Relaxed surfaces of WMo (Cmmm)

Miller indices refer to the conventional cell with roughly a = 3.1 Å, b = 4.4 Å, c = 4.4 Å. A slab's termination, or an adsorbate's site, needn't be the most stable one. Unless it was free, the lattice is the bulk crystal's, which may come from another functional.

A (001) slab (4 Mo and 4 W atoms), relaxed in PBEsol with the first 4 atoms held:
8
Lattice="2.7224 0 0 -0.91 2.5658 0 0 0 30.2898" pbc="T T F"
Mo 0.906 1.283 11.813
W 0 0 14.034
Mo 0.906 1.283 16.256
W 0 0 18.477
Mo 0.906 1.283 7.461
W 0 0 9.582
Mo 0.906 1.283 20.707
W 0 0 22.841

A (010) slab (7 Mo and 7 W atoms), relaxed in PBEsol:
14
Lattice="3.1414 0 0 0 4.4428 0 0 0 28.0816" pbc="T T F"
W 0 0 7.457
Mo 1.571 2.221 7.452
W 1.571 0 9.595
Mo 0 2.221 9.583
W 0 0 11.819
Mo 1.571 2.221 11.816
W 1.571 0 14.041
Mo 0 2.221 14.041
W 0 0 16.263
Mo 1.571 2.221 16.266
W 1.571 0 18.487
Mo 0 2.221 18.498
W 0 0 20.625
Mo 1.571 2.221 20.63

A (111) slab (7 Mo and 7 W atoms), relaxed in PBEsol:
14
Lattice="2.7224 0 0 0.91 5.1305 0 0 0 28.0713" pbc="T T F"
Mo 1.809 2.569 7.445
W 0.006 0 7.461
Mo 0.902 1.283 9.58
W 2.725 3.845 9.585
Mo 2.718 0 11.812
W 1.812 2.563 11.812
W 0.902 1.281 14.036
Mo 2.719 3.846 14.036
Mo 1.809 2.562 16.26
W 3.625 5.129 16.259
Mo 0.903 1.279 18.491
W 2.713 3.847 18.487
W 1.798 2.562 20.61
Mo 3.628 5.124 20.626

A (110) slab (6 Mo and 6 W atoms), relaxed in PBEsol with the first 4 atoms held:
12
Lattice="2.7224 0 0 0 4.4428 0 0 0 28.8519" pbc="T T F"
Mo 1.809 2.221 12.502
W 2.715 0 13.785
Mo 0.899 2.221 15.067
W 1.805 0 16.35
Mo 0.82 2.221 7.545
W 1.785 0 8.632
Mo 0.021 2.221 9.911
W 0.916 0 11.196
Mo 2.695 2.221 17.657
W 0.865 0 18.929
Mo 1.826 2.221 20.245
W 0.036 0 21.318

A (113) slab (12 Mo and 12 W atoms), relaxed in PBEsol:
24
Lattice="2.7224 0 0 0.0076 8.8876 0 0 0 28.8488" pbc="T T F"
Mo 0.056 4.446 7.546
W 0.093 8.886 7.566
Mo 1.854 2.226 8.632
W 1.837 6.659 8.631
W 0.884 4.443 9.932
Mo 0.883 8.884 9.936
W 2.713 2.22 11.2
Mo 2.713 6.664 11.206
Mo 1.81 4.441 12.521
W 1.82 8.887 12.527
Mo 0.92 2.222 13.781
W 0.922 6.662 13.782
W 2.71 4.444 15.067
Mo 2.712 8.884 15.068
W 1.813 2.219 16.322
Mo 1.822 6.665 16.328
Mo 0.92 4.442 17.643
W 0.92 8.886 17.649
Mo 0.027 2.221 18.912
W 0.026 6.662 18.917
W 1.795 4.447 20.218
Mo 1.779 8.879 20.217
W 0.817 2.219 21.282
Mo 0.854 6.66 21.303

A (131) slab (12 Mo and 12 W atoms), relaxed in PBEsol:
24
Lattice="5.2106 0 0 -2.3693 4.6405 0 0 0 28.8582" pbc="T T F"
Mo 1.368 2.271 7.561
W 2.813 4.568 7.552
W 3.767 1.908 8.631
Mo -0.012 4.237 8.637
Mo 0.953 1.573 9.929
W 2.385 3.889 9.94
W 3.316 1.173 11.207
Mo -0.468 3.491 11.208
Mo 0.47 0.778 12.527
W 1.891 3.096 12.524
W 2.831 0.38 13.786
Mo -0.959 2.7 13.788
Mo 0.001 0.014 15.07
W 1.421 2.334 15.072
Mo 3.783 1.936 16.331
W -0.009 4.258 16.334
W 0.936 1.541 17.651
Mo 2.351 3.864 17.65
Mo 3.299 1.141 18.929
W -0.502 3.465 18.918
W 0.485 0.806 20.227
Mo 1.895 3.117 20.221
Mo 2.884 0.443 21.297
W -0.93 2.786 21.306

A (112) slab (18 Mo and 18 W atoms), relaxed in PBEsol:
36
Lattice="2.7224 0 0 0.9176 13.5753 0 0 0 29.8549" pbc="T T F"
Mo 2.768 13.165 7.573
W 0.966 1.944 8.327
W 2.817 8.766 8.394
Mo 1.864 11.159 9.03
Mo 2.728 4.36 9.108
W 1.812 6.761 9.833
W 0 0.004 9.913
Mo 1.817 2.434 10.731
Mo 0.886 9.203 10.718
W 0.887 4.861 11.553
W 2.719 11.624 11.56
Mo 0.907 0.488 12.431
Mo 2.715 7.274 12.389
W 2.731 2.923 13.253
W 1.83 9.7 13.268
Mo 1.815 5.341 14.086
Mo 0.926 12.12 14.097
W 1.812 0.968 14.927
W 0.91 7.756 14.927
Mo 0.894 3.392 15.757
Mo 2.727 10.17 15.769
W 2.712 5.812 16.587
W 1.812 12.589 16.602
Mo 2.717 1.448 17.424
Mo 1.828 8.237 17.466
W 1.824 3.888 18.295
W 0.933 10.651 18.302
Mo 0.934 6.308 19.136
Mo 2.725 13.078 19.124
W 0.902 1.932 19.942
W 2.73 8.751 20.021
Mo 1.815 11.152 20.747
Mo 2.678 4.352 20.825
W 1.725 6.745 21.461
W 3.576 13.568 21.528
Mo 1.774 2.346 22.282

A (021) slab (8 Mo and 8 W atoms), relaxed in PBEsol with the first 6 atoms held:
16
Lattice="3.1414 0 0 -1.5707 4.9682 0 0 0 29.6534" pbc="T T F"
W 1.571 2.978 12.341
Mo 0 4.964 13.335
W 0 1.983 14.33
Mo 1.571 3.969 15.324
W 1.571 0.987 16.318
Mo 0 2.974 17.312
Mo -0.001 3.053 7.574
W 1.57 4.915 8.368
Mo 1.57 1.971 9.333
W 0 3.98 10.367
Mo 0 1.006 11.335
W 1.571 4.948 18.314
Mo 1.571 1.971 19.286
W 0 3.976 20.31
Mo 0.001 1.015 21.294
W 1.571 2.886 22.075

A (130) slab (12 Mo and 12 W atoms), relaxed in PBEsol with the first 10 atoms held:
24
Lattice="4.4428 0 0 0 5.2104 0 0 0 30.1572" pbc="T T F"
W 0 1.898 12.062
Mo 2.221 0.477 12.733
W 0 4.267 13.403
Mo 2.221 2.847 14.073
W 0 1.426 14.743
Mo 2.221 0.006 15.414
W 0 3.796 16.084
Mo 2.221 2.375 16.754
W 0 0.955 17.425
Mo 2.221 4.745 18.095
Mo 2.221 1.351 7.624
W 0 5.206 8.165
Mo 2.221 3.757 8.749
W 0 2.394 9.313
Mo 2.221 0.936 10.042
W 0 4.751 10.705
Mo 2.221 3.311 11.374
W 0 3.324 18.787
Mo 2.221 1.891 19.458
W 0 0.493 20.099
Mo 2.221 4.237 20.877
W 0 2.882 21.427
Mo 2.221 1.414 21.992
W 0 0.093 22.548

A (201) slab (11 Mo and 11 W atoms), relaxed in PBEsol with the first 10 atoms held:
22
Lattice="4.4472 0 0 2.2236 4.7123 0 0 0 30.289" pbc="T T F"
Mo 4.447 1.571 11.813
W 2.224 3.665 12.553
Mo 2.224 1.047 13.293
W 4.447 3.142 14.034
Mo 4.447 0.524 14.774
W 2.224 2.618 15.515
Mo 2.224 0 16.255
W 4.447 2.095 16.996
Mo 2.224 4.189 17.736
W 2.224 1.571 18.476
Mo 2.224 3.103 7.562
W 2.224 0.629 8.219
Mo 4.447 2.637 8.804
W 4.447 0.005 9.554
Mo 2.224 2.07 10.353
W 4.447 4.174 11.074
Mo 4.447 3.676 19.215
W 4.447 1.073 19.936
Mo 2.224 3.135 20.744
W 2.224 0.513 21.441
Mo 4.447 2.54 22.107
W 4.447 0.03 22.706
